Relaxed surfaces of TbCo2P2 (I4/mmm)

Miller indices refer to the conventional cell with roughly a = 3.8 Å, c = 9.3 Å. A slab's termination, or an adsorbate's site, needn't be the most stable one. Unless it was free, the lattice is the bulk crystal's, which may come from another functional.

A (001) slab (4 Co, 4 P and 2 Tb atoms, net moment 0.7 μB), relaxed in RPBE with the first 6 atoms held:
10
Lattice="3.8788 0 0 0 3.8788 0 0 0 23.6492" pbc="T T F"
Tb 1.939 1.939 6.651
P 0 0 7.55
Co 1.939 0 8.811
Co 0 1.939 8.811
P 1.939 1.939 9.967
Tb 0 0 11.182
P 1.939 1.939 12.447
Co 1.939 0 13.573
Co 0 1.939 13.573
P 0 0 14.654

A (001) slab (4 Co, 4 P and 2 Tb atoms, net moment 0.7 μB), relaxed in RPBE with the first 6 atoms held:
10
Lattice="3.8788 0 0 0 3.8788 0 0 0 23.6492" pbc="T T F"
P 0 0 6.528
Co 1.939 0 7.608
Co 0 1.939 7.608
P 1.939 1.939 8.751
Tb 0 0 9.967
P 1.939 1.939 11.182
Co 1.939 0 12.336
Co 0 1.939 12.336
P 0 0 13.597
Tb 1.939 1.939 14.497

A (001) slab with C added as an adsorbate (1 C, 8 Co, 8 P and 4 Tb atoms), relaxed in RPBE with the first 12 atoms held:
21
Lattice="3.8788 3.8788 0 -3.8788 3.8788 0 0 0 23.6492" pbc="T T F"
P 0 0 6.528
P 0 3.879 6.528
Co 0 1.939 7.608
Co -1.939 3.879 7.608
Co 1.939 3.879 7.608
Co 0 5.818 7.608
P -1.939 1.939 8.751
P 1.939 1.939 8.751
Tb 0 0 9.967
Tb 0 3.879 9.967
P -1.939 1.939 11.182
P 1.939 1.939 11.182
Co 0 1.949 12.323
Co -1.929 3.879 12.323
Co 1.929 3.879 12.323
Co 0 5.808 12.322
P 0 0 13.501
P 0 3.879 13.617
Tb -1.942 1.941 14.643
Tb 1.942 1.941 14.643
C 0 7.748 15.253

A (001) slab with CH3 added as an adsorbate (1 C, 8 Co, 3 H, 8 P and 4 Tb atoms, net moment 1.5 μB), relaxed in RPBE with the first 12 atoms held:
24
Lattice="3.8788 3.8788 0 -3.8788 3.8788 0 0 0 23.6492" pbc="T T F"
Tb -1.939 1.939 6.651
Tb 1.939 1.939 6.651
P 0 0 7.55
P 0 3.879 7.55
Co 0 1.939 8.811
Co -1.939 3.879 8.811
Co 1.939 3.879 8.811
Co 0 5.818 8.811
P -1.939 1.939 9.967
P 1.939 1.939 9.967
Tb 0 0 11.182
Tb 0 3.879 11.182
P -1.939 5.817 12.455
P 1.939 5.817 12.455
Co 0 1.924 13.587
Co -1.955 3.878 13.589
Co 1.955 3.878 13.589
Co 0 5.834 13.591
P 0 3.877 14.613
P 0 0.004 14.746
C 0 0.025 16.612
H -2.982 4.426 16.968
H 2.982 4.426 16.968
H 0 6.751 16.987

A (001) slab with CH3 added as an adsorbate (1 C, 8 Co, 3 H, 8 P and 4 Tb atoms, net moment 0.9 μB), relaxed in RPBE with the first 12 atoms held:
24
Lattice="3.8788 3.8788 0 -3.8788 3.8788 0 0 0 23.6492" pbc="T T F"
P 0 0 6.528
P 0 3.879 6.528
Co 0 1.939 7.608
Co -1.939 3.879 7.608
Co 1.939 3.879 7.608
Co 0 5.818 7.608
P -1.939 1.939 8.751
P 1.939 1.939 8.751
Tb 0 0 9.967
Tb 0 3.879 9.967
P -1.939 1.939 11.182
P 1.939 1.939 11.182
Co 0 1.939 12.325
Co -1.94 3.879 12.343
Co 1.938 3.879 12.294
Co 0 5.818 12.325
P 0.073 3.879 13.576
P 3.8 3.879 13.575
Tb -1.946 2.106 14.58
Tb -1.946 5.652 14.58
C -2.037 3.879 16.614
H -2.627 3.026 17.025
H -2.627 4.732 17.025
H -1.098 3.879 17.201
